Relaxed surfaces of TaNaS2Zr2C2 (R-3m)

Miller indices refer to the conventional cell with roughly a = 3.3 Å, c = 37.1 Å. A slab's termination, or an adsorbate's site, needn't be the most stable one. Unless it was free, the lattice is the bulk crystal's, which may come from another functional.

A (0001) slab with H added as an adsorbate (8 C, 1 H, 4 Na, 8 S, 4 Ta and 8 Zr atoms), relaxed in r2SCAN with the first 26 atoms held:
33
Lattice="3.4065 5.9003 0 -3.4065 5.9003 0 0 0 27.1805" pbc="T T F"
Na 0 5.888 6.528
Na 0 11.788 6.528
S 0 3.896 8.19
S -1.703 6.916 8.19
S 1.703 6.916 8.19
S 0 9.796 8.19
Zr 0 1.974 9.876
Zr -1.703 4.907 9.859
Zr 1.703 4.907 9.859
Zr 0 7.874 9.876
C 0 -0.001 11.102
C 0 5.9 11.102
C -1.703 8.848 11.108
C 1.703 8.848 11.108
Ta 0 3.934 12.34
Ta -1.703 6.884 12.34
Ta 1.703 6.884 12.34
Ta 0 9.834 12.34
C 0 1.968 13.578
C -1.703 4.919 13.573
C 1.703 4.919 13.573
C 0 7.868 13.578
Zr -1.703 2.96 14.822
Zr 1.703 2.96 14.822
Zr 0 5.893 14.804
Zr 0 11.794 14.804
S 1.7 6.88 16.407
S 0 9.838 16.447
S 0.001 3.94 16.492
S -1.702 6.883 16.481
Na -0.226 1.842 18.513
Na 0.239 6.06 18.559
H 1.718 6.918 19.763

A (0001) slab with H added as an adsorbate (8 C, 1 H, 4 Na, 8 S, 4 Ta and 8 Zr atoms), relaxed in r2SCAN with the first 26 atoms held:
33
Lattice="3.4065 5.9003 0 -3.4065 5.9003 0 0 0 27.1805" pbc="T T F"
Na 0 5.888 6.528
Na 0 11.788 6.528
S 0 3.896 8.19
S -1.703 6.916 8.19
S 1.703 6.916 8.19
S 0 9.796 8.19
Zr 0 1.974 9.876
Zr -1.703 4.907 9.859
Zr 1.703 4.907 9.859
Zr 0 7.874 9.876
C 0 -0.001 11.102
C 0 5.9 11.102
C -1.703 8.848 11.108
C 1.703 8.848 11.108
Ta 0 3.934 12.34
Ta -1.703 6.884 12.34
Ta 1.703 6.884 12.34
Ta 0 9.834 12.34
C 0 1.968 13.578
C -1.703 4.919 13.573
C 1.703 4.919 13.573
C 0 7.868 13.578
Zr -1.703 2.96 14.822
Zr 1.703 2.96 14.822
Zr 0 5.893 14.804
Zr 0 11.794 14.804
S 0 3.951 16.507
S -1.713 6.866 16.519
S 1.713 6.866 16.519
S 0 9.633 16.742
H 0 10.973 16.99
Na 0 2.031 18.276
Na 0 5.917 18.331

A (0001) slab (8 C, 4 Na, 8 S, 4 Ta and 8 Zr atoms), relaxed in r2SCAN with the first 26 atoms held:
32
Lattice="3.4065 5.9003 0 -3.4065 5.9003 0 0 0 27.1805" pbc="T T F"
Na 0 5.888 6.528
Na 0 11.788 6.528
S 0 3.896 8.19
S -1.703 6.916 8.19
S 1.703 6.916 8.19
S 0 9.796 8.19
Zr 0 1.974 9.876
Zr -1.703 4.907 9.859
Zr 1.703 4.907 9.859
Zr 0 7.874 9.876
C 0 -0.001 11.102
C 0 5.9 11.102
C -1.703 8.848 11.108
C 1.703 8.848 11.108
Ta 0 3.934 12.34
Ta -1.703 6.884 12.34
Ta 1.703 6.884 12.34
Ta 0 9.834 12.34
C 0 1.968 13.578
C -1.703 4.919 13.573
C 1.703 4.919 13.573
C 0 7.868 13.578
Zr -1.703 2.96 14.822
Zr 1.703 2.96 14.822
Zr 0 5.893 14.804
Zr 0 11.794 14.804
S 0 3.945 16.5
S -1.697 6.879 16.487
S 1.697 6.879 16.486
S 0 9.839 16.48
Na -0.001 1.96 18.196
Na 0.002 5.913 18.264
